Relaxed structures: R-3m BaGeF6(10-10) on R-3m BaSiF6(10-10)

1 cell of BaGeF6(10-10) on 1 of BaSiF6(10-10), with [0001] along [0001]; the film is strained by −1.7% and −1.9% in the plane and +1.7% along its normal. The learned potential PET-MAD placed the film on the substrate, for up to three pairs of terminations. DFT then relaxed up to 6 Å on each side of the interface, with the rest of the substrate held and the rest of the film rigid, and the same atoms of each slab alone.

The interface (18 Ba, 108 F, 9 Ge and 9 Si atoms), relaxed in r2SCAN+rVV10:
144
Lattice="6.9385 0 0 0 7.1311 0 0 0 51.84" pbc="T T F"
F 4.619 7.128 6.584
F 6.694 1.175 7.242
F 6.703 5.965 7.243
Si 5.69 0.002 7.878
Ba 2.178 0.002 8.059
F 4.68 1.203 8.605
F 4.688 5.926 8.607
F 0.153 3.567 8.707
F 2.195 2.389 9.244
F 2.198 4.743 9.243
F 6.655 0.005 9.322
Si 1.205 3.567 9.988
Ba 4.721 3.567 10.023
F 2.455 0 10.745
F 0.265 2.373 10.746
F 0.264 4.763 10.745
F 2.275 3.567 11.306
F 4.457 1.182 11.422
F 4.459 5.947 11.423
Si 3.466 0 12.117
Ba 6.924 0.003 12.085
F 2.47 1.187 12.8
F 4.782 3.566 12.801
F 2.47 5.944 12.8
F 4.469 0 13.485
F 6.782 2.378 13.487
F 6.782 4.753 13.487
Ba 2.313 3.566 14.172
Si 5.782 3.566 14.172
F 0.157 0 14.86
F 4.782 2.378 14.858
F 4.782 4.753 14.858
F 2.156 1.187 15.545
F 6.782 3.566 15.544
F 2.156 5.944 15.545
Si 1.156 0 16.231
Ba 4.626 0 16.231
F 0.157 1.187 16.917
F 2.47 3.566 16.918
F 0.157 5.944 16.917
F 2.156 0 17.602
F 4.469 2.378 17.604
F 4.469 4.753 17.604
Ba 0 3.566 18.29
Si 3.469 3.566 18.29
F 4.783 0 18.977
F 2.47 2.378 18.975
F 2.47 4.753 18.975
F 6.782 1.187 19.663
F 4.469 3.566 19.661
F 6.782 5.944 19.663
Si 5.784 0.002 20.345
Ba 2.317 7.129 20.36
F 4.788 1.193 21.023
F 4.791 5.942 21.026
F 0.158 3.548 21.059
F 6.785 0.015 21.71
F 2.154 4.731 21.724
F 2.153 2.37 21.766
Si 1.151 3.565 22.429
Ba 4.622 3.562 22.416
F 0.152 2.396 23.137
F 0.154 4.761 23.087
F 2.491 7.095 23.144
F 4.49 1.155 23.773
F 2.146 3.602 23.793
F 4.493 5.926 23.849
Ba 0.026 7.127 24.476
Si 3.497 7.128 24.508
F 2.501 1.2 25.156
F 4.74 3.505 25.173
F 2.503 5.963 25.229
F 6.882 4.783 25.841
F 4.497 0.033 25.867
F 6.878 2.29 25.923
Ba 2.341 3.558 26.579
Ge 5.813 3.561 26.615
F 4.737 4.83 27.295
F 0.074 7.073 27.294
F 4.741 2.335 27.372
F 2.218 1.211 27.954
F 6.884 3.603 28.05
F 2.221 5.855 28.029
Ge 1.153 7.12 28.732
Ba 4.619 7.123 28.725
F 0.084 1.251 29.437
F 2.406 3.541 29.429
F 0.083 5.905 29.509
F 4.528 4.792 30.129
F 2.226 0.021 30.175
F 4.535 2.292 30.171
Ge 3.468 3.551 30.876
Ba 6.937 3.555 30.869
F 2.383 2.339 31.629
F 2.388 4.786 31.605
F 4.7 7.107 31.556
F 6.858 1.206 32.249
F 4.542 3.565 32.32
F 6.857 5.888 32.272
Ba 2.308 7.12 33.005
Ge 5.778 7.119 33.005
F 4.701 1.22 33.739
F 0.074 3.541 33.69
F 4.696 5.905 33.763
F 2.231 2.322 34.406
F 2.232 4.771 34.383
F 6.854 0 34.454
Ge 1.152 3.554 35.139
Ba 4.621 3.554 35.139
F 2.387 7.107 35.824
F 0.07 2.339 35.898
F 0.075 4.786 35.873
F 4.545 1.206 36.517
F 4.544 5.888 36.54
F 2.229 3.565 36.588
Ge 3.465 7.119 37.273
Ba 6.934 7.12 37.273
F 2.388 1.22 38.007
F 4.7 3.541 37.958
F 2.383 5.905 38.032
F 4.542 0 38.722
F 6.857 2.322 38.674
F 6.858 4.771 38.651
Ba 2.317 3.553 39.44
Ge 5.777 3.555 39.399
F 4.711 4.805 40.125
F 4.717 2.322 40.163
F 6.936 7.08 40.191
F 2.146 1.21 40.752
F 6.853 3.579 40.846
F 2.144 5.839 40.84
Ge 1.123 7.12 41.593
Ba 4.551 7.119 41.559
F 0.048 1.24 42.335
F 2.442 3.491 42.294
F 0.048 5.915 42.413
F 2.246 0.04 42.951
F 4.539 4.786 42.994
F 4.537 2.249 43.085
Ba 0.04 3.557 43.614
Ge 3.463 3.545 43.815
F 2.375 4.807 44.442
F 2.36 2.35 44.541
F 4.64 3.59 45.158

The strained slab of R-3m BaGeF6(10-10) alone (9 Ba, 54 F and 9 Ge atoms), relaxed in r2SCAN+rVV10:
72
Lattice="6.9385 0 0 0 7.1311 0 0 0 33.6" pbc="T T F"
F 4.605 3.489 6.809
F 6.879 4.748 7.413
F 6.878 2.291 7.547
Ge 5.78 3.558 8.152
Ba 2.268 3.547 8.343
F 4.703 4.858 8.868
F 4.711 2.321 8.986
F 0.055 7.047 9.003
F 2.253 1.186 9.524
F 2.257 5.854 9.619
F 6.798 3.636 9.673
Ge 1.184 7.113 10.355
Ba 4.695 7.116 10.401
F 0.167 1.271 11.099
F 2.399 3.516 11.087
F 0.165 5.898 11.211
F 2.308 0.034 11.759
F 4.537 2.288 11.822
F 4.527 4.78 11.778
Ge 3.471 3.542 12.54
Ba 6.934 3.55 12.509
F 4.705 7.098 13.216
F 2.387 2.331 13.29
F 2.393 4.777 13.265
F 6.863 1.197 13.909
F 6.861 5.879 13.932
F 4.546 3.557 13.98
Ba 2.313 7.111 14.665
Ge 5.782 7.111 14.665
F 4.705 1.212 15.399
F 0.079 3.533 15.35
F 4.7 5.896 15.424
F 2.237 4.763 16.043
F 2.236 2.314 16.066
F 6.859 7.122 16.114
Ge 1.157 3.545 16.799
Ba 4.626 3.546 16.799
F 0.08 4.777 17.533
F 2.392 7.098 17.484
F 0.074 2.331 17.558
F 4.55 1.197 18.177
F 2.233 3.557 18.248
F 4.548 5.879 18.2
Ba 0 7.111 18.933
Ge 3.47 7.111 18.933
F 4.705 3.533 19.618
F 2.393 1.212 19.667
F 2.387 5.896 19.692
F 6.861 2.314 20.334
F 6.863 4.763 20.311
F 4.546 7.122 20.382
Ba 2.321 3.545 21.1
Ge 5.782 3.547 21.059
F 4.722 2.313 21.823
F 4.716 4.797 21.785
F 0.002 7.072 21.852
F 2.151 1.202 22.412
F 6.858 3.57 22.506
F 2.149 5.83 22.501
Ba 4.556 7.11 23.219
Ge 1.128 7.111 23.253
F 0.053 1.231 23.996
F 2.447 3.482 23.954
F 0.052 5.907 24.073
F 2.25 0.031 24.611
F 4.542 2.24 24.745
F 4.544 4.777 24.654
Ba 0.045 3.549 25.274
Ge 3.468 3.536 25.475
F 2.38 4.798 26.102
F 2.364 2.341 26.201
F 4.645 3.581 26.818
